Relaxed point defects in Te6Sb3As (R3m)

Each is one defect in a periodic cell, named by the atoms that it adds and removes. Nearby atoms may have rearranged, and its site needn't be the most stable one. Unless it was free, the lattice is the bulk crystal's, which may come from another functional.

One Sb vacancy (As7Sb20Te42, charge -3), relaxed in r2SCAN+rVV10:
69
Lattice="-8.4497 -7.3177 0 2.1124 -10.9765 0 0 -2.4392 20.4647" pbc="T T T"
Te -6.314 -10.977 0.018
Te -2.096 -10.982 0.007
Sb -0.029 -9.756 1.737
Sb -6.319 -6.071 1.707
Sb -2.103 -6.091 1.691
Sb 0.012 -2.443 1.727
Sb -6.283 -13.506 1.829
Sb -2.047 -13.325 1.824
Sb -4.339 -9.735 1.851
Te -6.316 -15.918 3.72
Te -4.221 -12.193 3.705
Te 0.037 -12.163 3.72
Te -6.41 -8.516 3.711
Te -2.106 -8.527 3.729
Te -4.222 -4.892 3.716
Te 0.001 -4.883 3.722
Sb -4.208 -14.756 5.765
Sb -6.416 -10.965 5.794
Sb -2.033 -10.953 5.789
Sb 0.015 -7.445 5.775
Sb -4.305 -7.28 5.765
Sb -2.016 -3.632 5.764
Te -4.279 -17.098 7.385
Te 0.028 -9.797 7.425
Te -2.137 -6.115 7.428
Te 0.007 -2.387 7.382
Te -6.327 -13.47 7.462
Te -2.074 -13.402 7.462
Te -4.265 -9.753 7.466
Te -6.324 -15.862 10.425
Te -2.097 -15.849 10.427
Te -4.213 -12.198 10.422
Te 0.023 -12.189 10.42
Te -6.334 -8.532 10.417
Te -2.106 -8.531 10.402
Te -0.003 -4.89 10.421
Sb -6.347 -18.276 12.194
Sb -4.234 -14.622 12.194
Sb -6.359 -10.961 12.177
Sb -2.119 -10.962 12.164
Sb -4.224 -7.317 12.168
Sb -0.01 -7.295 12.157
Sb -2.146 -3.649 12.178
Te -4.22 -17.071 14.188
Te -6.341 -13.415 14.174
Te -2.116 -13.41 14.179
Te -4.23 -9.753 14.181
Te 0.001 -9.767 14.188
Te -2.118 -6.1 14.189
Te 0.008 -2.442 14.186
As -6.338 -15.868 15.971
As -2.113 -15.864 15.983
As -4.24 -12.211 15.983
As -0.002 -12.173 15.987
As -6.349 -8.571 15.968
As -2.127 -8.54 15.993
As -0.024 -4.887 15.984
Te -6.355 -18.287 17.494
Te -4.239 -14.626 17.497
Te -0.003 -14.63 17.497
Te -6.354 -10.969 17.493
Te -2.125 -10.977 17.496
Te -4.239 -7.32 17.493
Te -0.015 -7.311 17.495
Te -4.208 -17.075 20.448
Te -8.445 -9.76 20.447
Te -4.196 -9.773 20.442
Te 0.03 -9.762 20.449
Te -2.101 -6.101 20.447

One As vacancy (As6Sb21Te42, charge -3), relaxed in r2SCAN+rVV10:
69
Lattice="-8.4497 -7.3177 0 2.1124 -10.9765 0 0 -2.4392 20.4647" pbc="T T T"
Sb -6.336 -13.404 1.715
Sb -2.101 -13.412 1.702
Sb -0.017 -9.757 1.698
Sb -4.226 -9.745 1.707
Sb -6.345 -6.097 1.689
Sb -2.11 -6.084 1.685
Sb -0.004 -2.422 1.686
Te -6.327 -15.857 3.726
Te -4.222 -12.181 3.732
Te -0.007 -12.198 3.721
Te -6.343 -8.542 3.705
Te -2.114 -8.532 3.705
Te -4.233 -4.876 3.709
Te -0.002 -4.89 3.73
Sb -6.341 -18.304 5.725
Sb -4.227 -14.656 5.712
Sb -6.33 -10.994 5.734
Sb -2.108 -10.985 5.735
Sb -4.222 -7.334 5.729
Sb 0.017 -7.315 5.726
Sb -2.109 -3.673 5.74
Te -4.241 -17.063 7.46
Te -6.361 -13.417 7.475
Te -2.127 -13.416 7.467
Te 0.005 -9.759 7.469
Te -4.243 -9.747 7.485
Te -2.128 -6.11 7.471
Te -0.015 -2.439 7.474
Te -2.094 -15.845 10.439
Te -4.221 -12.218 10.438
Te 0.029 -12.2 10.442
Te 0.007 -4.892 10.446
Te -6.336 -15.849 10.451
Te -6.309 -8.499 10.463
Te -2.075 -8.542 10.463
Sb -2.115 -3.65 12.15
Sb -6.33 -18.295 12.203
Sb -4.23 -14.612 12.201
Sb -0.022 -7.316 12.224
Sb -6.272 -11.077 12.265
Sb -2.046 -10.865 12.287
Sb -4.351 -7.292 12.317
Te -4.218 -9.752 14.141
Te -4.264 -17.076 14.196
Te -6.32 -13.417 14.171
Te -2.118 -13.43 14.185
Te 0.005 -9.729 14.18
Te -2.1 -6.086 14.194
Te 0.002 -2.431 14.181
As -2.172 -15.759 15.991
As -4.173 -12.281 16.026
As 0.128 -12.214 15.99
As -2.108 -8.474 16.046
As -0.072 -4.992 16.032
As -6.43 -8.578 16.054
Te -6.323 -18.376 17.463
Te -4.173 -14.585 17.453
Te -0.029 -14.621 17.455
Te -6.325 -11.049 17.501
Te -2.067 -10.927 17.491
Te -4.297 -7.298 17.49
Te -0.104 -7.28 17.495
Te -4.219 -17.069 20.419
Te -6.322 -13.437 20.417
Te -2.084 -13.401 20.434
Te -4.21 -9.763 20.416
Te 0.034 -9.754 20.419
Te -2.127 -6.084 20.415
Te 0.004 -2.478 20.422

One Te vacancy (As7Sb21Te41, charge +2), relaxed in r2SCAN+rVV10:
69
Lattice="-8.4497 -7.3177 0 2.1124 -10.9765 0 0 -2.4392 20.4647" pbc="T T T"
Te -6.309 -18.262 0.003
Te -6.32 -10.972 0.013
Te -2.094 -10.986 0.009
Te -4.203 -7.322 0.018
Te -2.088 -3.661 0.01
Sb -6.334 -13.413 1.729
Sb -2.125 -13.402 1.732
Sb -4.22 -9.746 1.741
Sb -2.096 -6.099 1.746
Sb -0.002 -2.417 1.737
Sb 0.014 -9.741 1.752
Sb -6.339 -6.085 1.762
Te -6.334 -15.857 3.747
Te -4.22 -12.202 3.74
Te 0.006 -12.203 3.731
Te -2.112 -8.546 3.746
Te -4.207 -4.878 3.746
Te 0.004 -4.882 3.745
Te -6.33 -8.543 3.751
Sb -6.325 -18.316 5.728
Sb -6.331 -10.999 5.733
Sb -2.107 -11.001 5.74
Sb -4.221 -7.334 5.722
Sb -0.005 -7.346 5.746
Sb -2.094 -3.682 5.728
Sb -4.216 -14.644 5.751
Te -4.236 -17.081 7.464
Te -6.354 -13.426 7.471
Te -2.115 -13.423 7.482
Te -4.229 -9.762 7.459
Te -0.011 -9.765 7.474
Te -2.128 -6.098 7.466
Te 0.004 -2.443 7.467
Te -6.337 -15.877 10.436
Te -4.218 -12.197 10.36
Te 0.073 -12.217 10.405
Te -6.301 -8.495 10.413
Te -2.11 -8.504 10.444
Te -0.02 -4.876 10.419
Te -2.1 -15.857 10.454
Sb -2.053 -10.971 12.026
Sb -6.383 -10.9 12.035
Sb -4.262 -14.679 12.072
Sb -6.352 -18.276 12.205
Sb -0.067 -7.345 12.234
Sb -2.048 -3.651 12.224
Sb -4.262 -7.241 12.26
Te -4.216 -17.066 14.185
Te -4.179 -9.801 14.216
Te -0.028 -9.749 14.158
Te -2.109 -6.087 14.223
Te 0.031 -2.465 14.173
Te -6.336 -13.401 14.276
Te -2.123 -13.412 14.264
As -6.021 -8.712 15.838
As -6.443 -15.496 15.916
As -0.299 -12.401 15.93
As -2.187 -15.948 15.995
As -2.048 -8.55 15.983
As -0.055 -4.779 16.018
As -4.239 -12.213 16.111
Te -4.286 -14.602 17.539
Te -0.066 -14.648 17.523
Te -2.13 -11.024 17.534
Te -6.307 -10.939 17.524
Te -4.198 -7.373 17.479
Te -0.03 -7.232 17.51
Te 0.047 -9.78 20.444
Te -4.232 -17.099 20.453

One Te vacancy (As7Sb21Te41, charge -2), loosely relaxed in r2SCAN+rVV10:
69
Lattice="-8.4497 -7.3177 0 2.1124 -10.9765 0 0 -2.4392 20.4647" pbc="T T T"
Sb -6.359 -13.426 1.735
Sb -2.115 -13.449 1.713
Sb -4.242 -9.767 1.694
Sb 0.001 -9.786 1.699
Sb -6.353 -6.123 1.701
Sb -2.134 -6.096 1.71
Sb -0.015 -2.458 1.7
Te -6.361 -15.916 3.729
Te -4.242 -12.232 3.715
Te -6.359 -8.589 3.722
Te -2.143 -8.584 3.702
Te -4.26 -4.927 3.72
Te -0.037 -4.922 3.7
Te -0.025 -12.258 3.752
Sb -6.339 -18.336 5.72
Sb -4.236 -14.668 5.727
Sb -6.339 -11.026 5.731
Sb -2.12 -11.029 5.726
Sb -4.223 -7.376 5.741
Sb -0.021 -7.357 5.723
Sb -2.116 -3.703 5.736
Te -4.267 -17.097 7.472
Te -6.386 -13.454 7.458
Te -2.147 -13.453 7.474
Te -4.282 -9.802 7.475
Te -0.044 -9.793 7.455
Te -2.155 -6.166 7.479
Te -0.04 -2.492 7.465
Te -2.081 -15.829 10.421
Te -4.233 -12.145 10.357
Te -6.441 -15.836 10.481
Te 0.012 -12.181 10.461
Te -6.371 -8.478 10.474
Te -2.096 -8.526 10.513
Te -0.002 -4.941 10.461
Sb -6.296 -10.867 12.086
Sb -4.124 -7.308 12.131
Sb -2.187 -3.642 12.143
Sb -4.471 -14.416 12.156
Sb -6.434 -18.319 12.29
Sb -2.166 -10.835 12.252
Sb 0.892 -6.792 12.472
Te -4.288 -9.746 14.088
Te -4.204 -16.981 14.237
Te -2.114 -13.436 14.173
Te -0.055 -9.722 14.16
Te -2.079 -6.131 14.159
Te -0.012 -2.392 14.188
As 0.034 -11.995 15.713
As -1.781 -15.883 15.781
As -5.876 -15.54 15.755
As -6.516 -8.315 15.975
As -2.185 -8.453 16.092
As -4.251 -12.369 16.17
As 0.034 -5.007 16.345
Te -6.365 -18.234 17.391
Te -2.231 -10.964 17.424
Te -4.166 -14.653 17.549
Te 0.096 -14.702 17.481
Te -4.265 -7.277 17.482
Te -6.376 -11.135 17.612
Te -0.129 -7.439 17.598
Te -6.369 -13.497 20.437
Te -2.109 -13.463 20.428
Te -4.234 -9.793 20.419
Te -2.122 -6.136 20.426
Te -0.002 -2.476 20.402
Te -4.23 -17.119 20.452
Te -0.002 -9.82 20.453

One Te vacancy (As7Sb21Te41, charge -4), relaxed in r2SCAN+rVV10:
69
Lattice="-8.4497 -7.3177 0 2.1124 -10.9765 0 0 -2.4392 20.4647" pbc="T T T"
Sb -0.051 -9.779 1.648
Sb -6.39 -13.457 1.661
Sb -2.152 -13.437 1.657
Sb -4.268 -9.792 1.663
Sb -6.379 -6.121 1.651
Sb -2.149 -6.108 1.68
Sb -0.028 -2.459 1.659
Te -6.374 -15.881 3.671
Te -4.258 -12.23 3.707
Te -0.036 -12.219 3.693
Te -6.371 -8.563 3.694
Te -2.156 -8.571 3.687
Te -4.258 -4.908 3.679
Te -0.038 -4.906 3.685
Sb -6.372 -18.347 5.723
Sb -4.275 -14.689 5.725
Sb -6.355 -11.014 5.708
Sb -2.154 -11.028 5.68
Sb -4.276 -7.365 5.708
Sb -0.042 -7.363 5.684
Sb -2.138 -3.702 5.699
Te -2.164 -13.442 7.445
Te -0.061 -9.772 7.443
Te -4.265 -17.113 7.481
Te -6.396 -13.45 7.455
Te -4.279 -9.793 7.451
Te -2.149 -6.131 7.451
Te -0.045 -2.456 7.456
Te -4.301 -12.229 10.443
Te -0.03 -12.14 10.42
Te -4.181 -4.893 10.424
Te -6.349 -15.844 10.478
Te -6.333 -8.54 10.48
Te -2.08 -8.527 10.542
Te -0.025 -4.942 10.556
Sb -2.082 -3.658 12.093
Sb -6.341 -18.183 12.176
Sb -4.338 -14.649 12.156
Sb -6.46 -11.031 12.214
Sb -2.148 -10.88 12.167
Sb -4.19 -7.391 12.164
Te -4.268 -17.083 14.166
Sb -6.382 -13.467 14.217
Te -2.131 -13.416 14.24
Te -4.228 -9.757 14.18
Te -0.05 -9.733 14.186
Te -2.064 -6.096 14.177
Te -0.019 -2.441 14.188
As -1.84 -15.876 15.836
As -4.44 -12.424 15.804
As -6.341 -15.775 15.861
As -0.111 -12.019 15.943
As 0.074 -4.932 15.868
As -6.428 -8.556 15.994
As -2.147 -8.59 16.008
Te -4.368 -14.63 17.438
Te -6.401 -10.987 17.445
Te 0.007 -7.294 17.428
Te -6.339 -18.342 17.504
Te -0.062 -14.628 17.469
Te -2.046 -10.871 17.542
Te -4.23 -7.335 17.468
Te -4.241 -17.098 20.373
Te -2.15 -13.45 20.354
Te -6.377 -13.44 20.382
Te -4.243 -9.794 20.393
Te 0.001 -9.772 20.377
Te -2.124 -6.134 20.385
Te -0.029 -2.477 20.374

One Te vacancy (As7Sb21Te41, charge -1, atomic moments summing to 0.5 μB), relaxed in r2SCAN+rVV10:
69
Lattice="-8.4497 -7.3177 0 2.1124 -10.9765 0 0 -2.4392 20.4647" pbc="T T T"
Te -4.213 -14.683 0.003
Sb -6.342 -13.429 1.727
Sb -2.113 -13.448 1.735
Sb -4.228 -9.767 1.715
Sb 0.001 -9.778 1.73
Sb -6.344 -6.12 1.735
Sb -2.114 -6.111 1.727
Sb -0.003 -2.468 1.714
Te -6.347 -15.886 3.733
Te -4.234 -12.226 3.721
Te -0.015 -12.238 3.744
Te -6.346 -8.579 3.735
Te -2.122 -8.577 3.72
Te -4.234 -4.916 3.73
Te -0.004 -4.911 3.724
Sb -6.336 -18.334 5.724
Sb -4.222 -14.672 5.729
Sb -6.327 -11.012 5.736
Sb -2.12 -11.029 5.729
Sb -4.216 -7.37 5.731
Sb -0.016 -7.354 5.736
Sb -2.102 -3.707 5.734
Te -4.244 -17.104 7.468
Te -2.127 -13.45 7.47
Te -6.36 -13.448 7.457
Te -4.254 -9.786 7.474
Te -0.044 -9.797 7.459
Te -2.143 -6.142 7.48
Te -0.022 -2.468 7.468
Te -6.378 -15.881 10.381
Te -4.233 -12.16 10.376
Te 0.025 -4.885 10.441
Te -2.103 -15.837 10.479
Te 0 -12.18 10.479
Te -6.328 -8.535 10.502
Te -2.111 -8.51 10.507
Sb -6.344 -10.928 12.088
Sb -4.62 -14.433 12.157
Sb -2.116 -10.854 12.203
Sb -4.12 -7.285 12.179
Sb -2.22 -3.652 12.195
Sb -6.393 -18.331 12.29
Sb 0.651 -6.994 12.326
Te -0.019 -9.72 14.14
Te -4.21 -17.03 14.222
Te -2.134 -13.418 14.178
Te -4.241 -9.734 14.188
Te -2.064 -6.092 14.2
Te 0.008 -2.409 14.169
As -0.037 -12.09 15.719
As -1.991 -15.87 15.858
As -6.324 -8.473 15.874
As -6.091 -15.892 15.987
As -2.156 -8.419 15.989
As -4.192 -12.198 16.081
As -0.057 -4.862 16.235
Te -6.365 -18.194 17.372
Te -2.197 -11.021 17.399
Te -4.245 -7.301 17.445
Te -4.167 -14.679 17.508
Te 0.018 -14.614 17.464
Te -6.38 -10.939 17.529
Te -0.08 -7.329 17.538
Te -6.336 -13.458 20.441
Te -8.442 -9.778 20.445
Te -2.099 -13.453 20.458
Te -4.21 -9.78 20.454
Te 0.002 -9.803 20.456
Te -2.115 -6.129 20.453

One Te vacancy (As7Sb21Te41, charge -3, atomic moments summing to 0.6 μB), relaxed in r2SCAN+rVV10:
69
Lattice="-8.4497 -7.3177 0 2.1124 -10.9765 0 0 -2.4392 20.4647" pbc="T T T"
Sb -6.364 -6.116 1.642
Sb -0.008 -2.451 1.641
Sb -6.375 -13.442 1.671
Sb -2.138 -13.435 1.656
Sb -4.253 -9.779 1.665
Sb -0.035 -9.765 1.658
Sb -2.126 -6.102 1.681
Te -6.358 -15.871 3.673
Te -4.231 -12.233 3.695
Te -0.017 -12.224 3.691
Te -6.357 -8.557 3.684
Te -2.138 -8.579 3.678
Te -4.246 -4.916 3.676
Te -0.025 -4.898 3.675
Sb -6.373 -18.336 5.714
Sb -4.267 -14.674 5.72
Sb -6.349 -10.996 5.707
Sb -2.141 -11.02 5.679
Sb -4.267 -7.352 5.724
Sb -0.037 -7.348 5.683
Sb -2.139 -3.689 5.698
Te -2.154 -13.44 7.445
Te -0.051 -9.761 7.446
Te -0.035 -2.455 7.449
Te -4.261 -17.106 7.474
Te -6.395 -13.441 7.45
Te -4.269 -9.801 7.452
Te -2.143 -6.123 7.463
Te -0.027 -12.142 10.41
Te -4.188 -4.911 10.416
Te -6.38 -15.816 10.529
Te -4.292 -12.256 10.454
Te -6.34 -8.564 10.474
Te -2.092 -8.544 10.546
Te -0.027 -4.937 10.565
Sb -6.356 -18.204 12.143
Sb -2.175 -10.899 12.146
Sb -4.21 -7.383 12.146
Sb -2.111 -3.672 12.078
Sb -4.381 -14.625 12.232
Sb -6.473 -11.037 12.229
Te -4.268 -17.097 14.171
Sb -6.386 -13.478 14.195
Te -2.133 -13.431 14.241
Te -4.214 -9.768 14.169
Te -0.044 -9.742 14.183
Te -2.081 -6.098 14.167
Te -0.016 -2.47 14.16
As -1.895 -15.9 15.796
As -4.468 -12.436 15.807
As -6.358 -15.775 15.866
As -0.112 -11.969 15.919
As -2.167 -8.593 16.004
As -6.436 -8.549 16.007
As -0.048 -4.865 15.955
Te -4.353 -14.645 17.441
Te -0.006 -7.295 17.436
Te -6.335 -18.319 17.502
Te -0.06 -14.684 17.456
Te -6.407 -10.996 17.464
Te -2.036 -10.884 17.532
Te -4.252 -7.368 17.463
Te -4.227 -17.093 20.383
Te -6.356 -13.442 20.38
Te -2.126 -13.445 20.367
Te -4.224 -9.791 20.393
Te 0.026 -9.772 20.391
Te -2.11 -6.147 20.388
Te -0.018 -2.469 20.362

One interstitial Sb atom (As7Sb22Te42, charge +1), loosely relaxed in r2SCAN+rVV10:
71
Lattice="-8.4497 -7.3177 0 2.1124 -10.9765 0 0 -2.4392 20.4647" pbc="T T T"
Te -4.18 -14.623 -0.002
Te -6.331 -10.929 0.032
Te -2.129 -10.946 0.005
Te -4.193 -7.325 0.04
Te 0.036 -7.325 -0.002
Te -2.041 -3.671 0.009
Te -8.35 -7.276 0.109
Sb -6.305 -13.385 1.711
Sb -2.064 -6.13 1.744
Sb -2.089 -13.386 1.787
Sb -4.248 -9.694 1.778
Sb 0.063 -9.708 1.768
Sb -6.28 -6.03 1.779
Sb 0.073 -2.397 1.802
Te -6.336 -15.863 3.713
Te -4.213 -12.209 3.733
Te -6.325 -8.515 3.745
Te -2.115 -8.521 3.748
Te 0.025 -12.186 3.761
Te -4.155 -4.862 3.752
Te 0.031 -4.893 3.75
Sb -4.178 -14.639 5.723
Sb -6.299 -10.994 5.728
Sb -2.081 -10.988 5.746
Sb 0.028 -7.321 5.727
Sb -2.067 -3.68 5.705
Sb -6.323 -18.298 5.791
Sb -4.192 -7.318 5.769
Te -6.327 -13.426 7.439
Te -4.211 -17.062 7.495
Te -2.134 -13.423 7.454
Te -4.226 -9.763 7.472
Te -0.017 -9.752 7.489
Te -2.099 -6.091 7.463
Te 0.021 -2.455 7.467
Te -6.383 -15.886 10.272
Te -4.292 -12.218 10.28
Te -0.049 -12.24 10.262
Te -2.192 -8.551 10.288
Te -6.36 -8.548 10.313
Te -4.251 -4.929 10.299
Te -0.035 -4.897 10.288
Sb -6.383 -18.305 12.001
Sb -4.257 -14.657 11.986
Sb -2.191 -11.04 11.998
Sb -0.106 -7.307 11.982
Sb -2.174 -3.648 12.045
Sb -6.419 -10.978 12.067
Sb -4.293 -7.326 12.063
Te -4.371 -17.138 13.977
Te -6.373 -13.443 13.98
Te -2.164 -13.43 13.99
Te -4.284 -9.805 14.005
Te -0.104 -9.771 13.999
Te -2.122 -6.126 14.041
Te -0.07 -2.484 13.973
As -6.391 -8.672 15.729
As 0.084 -4.999 15.673
As -6.495 -15.894 15.782
As -4.309 -12.245 15.776
As -0.088 -12.021 15.76
As -2.165 -8.607 15.784
Sb -2.308 -15.988 15.994
Te -6.439 -18.213 17.285
Te -6.306 -11.032 17.27
Te -2.157 -11.007 17.318
Te -0.101 -7.336 17.292
Te -4.587 -14.601 17.386
Te -4.372 -7.601 17.377
Te 0.705 -14.242 17.521
As -1.318 -15.399 18.498

One interstitial Sb atom (As7Sb22Te42, charge +3), relaxed in r2SCAN+rVV10:
71
Lattice="-8.4497 -7.3177 0 2.1124 -10.9765 0 0 -2.4392 20.4647" pbc="T T T"
Te -8.405 -7.326 0.049
Te -6.328 -10.97 0.078
Te -4.203 -7.329 0.064
Te 0.033 -7.319 0.088
Te -4.264 -14.649 0.188
Te -2.108 -10.92 0.195
Te -2.032 -3.703 0.165
Sb -4.297 -9.725 1.847
Sb 0.107 -9.713 1.828
Sb -6.316 -6.156 1.822
Sb -2.124 -6.179 1.839
Sb 0.056 -2.385 1.83
Sb -6.408 -13.349 1.86
Sb -2.119 -13.392 2.103
Te -6.314 -15.862 3.816
Te 0.034 -12.183 3.847
Te -2.113 -8.555 3.831
Te -6.33 -8.53 3.81
Te -4.206 -4.908 3.846
Te -0.007 -4.857 3.828
Te -4.249 -12.184 3.853
Sb -4.204 -14.663 5.844
Sb -2.091 -11.004 5.837
Sb 0.021 -7.338 5.763
Sb -2.112 -3.676 5.83
Sb -6.319 -18.283 5.903
Sb -6.373 -10.993 5.876
Sb -4.186 -7.373 5.868
Te -6.345 -13.422 7.534
Te -2.104 -6.116 7.53
Te -4.21 -17.077 7.591
Te -2.138 -13.419 7.558
Te -4.221 -9.785 7.573
Te 0.003 -9.74 7.551
Te -0.035 -2.441 7.594
Te -6.306 -15.871 10.321
Te -0.014 -12.182 10.336
Te -2.111 -8.522 10.339
Te -4.232 -12.181 10.403
Te -6.334 -8.567 10.37
Te -4.18 -4.877 10.364
Te 0.02 -4.863 10.381
Sb -6.339 -18.327 12.021
Sb 0.014 -7.293 12.017
Sb -4.215 -14.639 12.078
Sb -2.174 -10.944 12.089
Sb -4.244 -7.299 12.099
Sb -2.144 -3.622 12.092
Sb -6.356 -10.962 12.196
Te -4.239 -17.094 14.079
Te -6.316 -13.437 14.136
Te -2.13 -13.4 14.075
Te -4.214 -9.738 14.119
Te -2.083 -6.108 14.066
Te -0.017 -2.442 14.137
Te -0.002 -9.77 14.153
As -2.091 -15.919 15.544
As 0.154 -5.021 15.811
As -6.414 -15.955 15.897
As -4.218 -12.053 15.871
As -0.095 -12.102 15.892
As -6.547 -8.605 15.86
As -1.978 -8.565 15.86
Te -4.308 -14.583 17.308
Te 0.028 -14.605 17.294
Te -4.215 -7.341 17.283
Te -6.407 -18.308 17.438
Te -6.36 -10.988 17.385
Te -2.125 -10.926 17.427
Te 0.039 -7.354 17.406
Sb -2.096 -15.838 18.912

One interstitial Sb atom (As7Sb22Te42, charge +5), loosely relaxed in r2SCAN+rVV10:
71
Lattice="-8.4497 -7.3177 0 2.1124 -10.9765 0 0 -2.4392 20.4647" pbc="T T T"
Sb -6.159 -14.608 1.208
Sb -2.122 -13.501 1.477
Sb -4.143 -9.621 1.517
Sb -0.101 -2.206 1.632
Sb -6.178 -6.211 1.734
Sb -0.16 -9.902 1.783
Sb -2.043 -6.027 1.852
Sb -6.342 -12.031 2.167
Te -0.117 -12.319 3.555
Te -2.136 -8.564 3.748
Te -6.316 -8.488 3.661
Te -6.416 -15.948 3.801
Te -4.194 -4.877 3.76
Te -4.122 -12.166 3.851
Te -0.034 -4.823 3.956
Sb -4.237 -7.287 5.702
Sb -6.344 -18.383 5.808
Sb -4.246 -14.665 5.76
Sb -0.017 -7.357 5.798
Sb -6.292 -10.997 5.956
Sb -2.085 -10.908 6.002
Sb -2.165 -3.664 6.036
Te -4.287 -17.139 7.464
Te -6.357 -13.445 7.527
Te -2.194 -13.453 7.611
Te 0.042 -9.769 7.595
Te -4.197 -9.711 7.574
Te -2.186 -6.112 7.562
Te -0.003 -2.443 7.645
Te -6.35 -15.858 10.456
Te -4.218 -12.179 10.456
Te -0.02 -12.206 10.462
Te -6.291 -8.586 10.477
Te -2.093 -8.53 10.47
Te -4.231 -4.932 10.458
Te 0.017 -4.873 10.484
Sb -6.331 -18.358 12.095
Sb -4.228 -14.596 12.069
Sb -2.158 -10.938 12.23
Sb -4.226 -7.337 12.224
Sb -0.042 -7.287 12.229
Sb -2.117 -3.668 12.242
Sb -6.359 -10.982 12.274
Te -4.251 -17.084 14.228
Te -6.338 -13.45 14.22
Te -2.121 -13.42 14.188
Te -4.221 -9.777 14.205
Te 0.032 -9.786 14.205
Te -2.109 -6.107 14.201
Te -0.007 -2.46 14.194
As -1.908 -8.764 15.816
As -6.455 -8.214 15.942
As -0.027 -5.02 15.923
As -6.381 -15.82 16.021
As -2.156 -15.75 16.001
As -4.26 -12.259 15.973
As -0.066 -12.321 15.957
Te -2.114 -11.029 17.424
Te -6.417 -18.263 17.459
Te -0.033 -14.659 17.483
Te -4.231 -14.608 17.482
Te -0.033 -7.389 17.463
Te -4.32 -7.182 17.494
Te -6.322 -11.12 17.592
Te -3.845 -17.351 19.818
Te -6.313 -12.835 19.928
Te -2.101 -13.454 20.354
Te 2.065 -13.31 20.448
Te -0.168 -9.86 20.375
Te -2.051 -6.09 20.408
Te -4.002 -9.66 20.455

One interstitial Sb atom (As7Sb22Te42, charge -1), relaxed in r2SCAN+rVV10:
71
Lattice="-8.4497 -7.3177 0 2.1124 -10.9765 0 0 -2.4392 20.4647" pbc="T T T"
Te -6.376 -10.938 0.095
Te -2.162 -10.936 0.068
Te 2.101 -10.93 0.067
Te -4.301 -7.332 0.149
Te -0.02 -7.248 0.076
Te -4.29 -14.552 0.197
Te -2.111 -3.495 0.203
Sb -4.289 -9.721 1.826
Sb -0.054 -9.685 1.768
Sb -6.407 -13.347 1.876
Sb -2.158 -13.304 1.913
Sb -6.415 -6.049 1.876
Sb -2.164 -6.033 1.851
Sb -0.023 -2.323 1.869
Te -6.409 -15.81 3.836
Te -0.031 -12.112 3.823
Te -2.147 -8.499 3.806
Te -4.269 -4.834 3.825
Te -0.069 -4.813 3.846
Te -4.3 -12.176 3.879
Te -6.336 -8.484 3.876
Sb -6.353 -18.271 5.831
Sb -4.269 -14.608 5.839
Sb -6.38 -10.953 5.845
Sb -2.149 -10.953 5.82
Sb -4.238 -7.288 5.832
Sb -0.041 -7.292 5.82
Sb -2.137 -3.632 5.822
Te -0.06 -9.716 7.532
Te -4.269 -17.064 7.556
Te -6.385 -13.394 7.563
Te -2.17 -13.382 7.557
Te -4.253 -9.723 7.552
Te -2.159 -6.023 7.567
Te -0.055 -2.392 7.572
Te -6.394 -15.872 10.302
Te -2.137 -15.859 10.271
Te -4.224 -12.19 10.322
Te -0.022 -12.233 10.323
Te -6.282 -8.571 10.294
Te -2.116 -8.484 10.325
Te 0.048 -4.865 10.352
Sb -6.357 -18.303 11.991
Sb -4.23 -14.675 11.996
Sb -2.138 -10.989 12.109
Sb -6.328 -10.949 12.089
Sb -4.26 -7.288 12.075
Sb -0.096 -7.337 12.085
Sb -2.112 -3.705 12.09
Te -2.198 -13.357 13.924
Te -4.235 -17.095 13.962
Te 0.098 -9.816 13.962
Te -0.063 -2.558 13.975
Te -6.351 -13.421 14.091
Te -4.204 -9.669 14.083
Te -2.143 -6.116 14.109
As -0.008 -4.87 15.728
As -6.339 -15.854 15.777
As -4.31 -12.136 15.755
As -2.299 -15.788 15.851
As -0.099 -12.385 15.851
As -1.849 -8.746 15.859
As -6.493 -8.529 15.872
Te -6.519 -18.408 17.305
Te -4.293 -14.487 17.303
Te -2.039 -11.127 17.308
Te -6.365 -10.919 17.343
Te 0.183 -7.414 17.286
Te -0.112 -14.668 17.359
Sb -3.23 -17.69 17.575
Te -2.944 -7.889 18.149
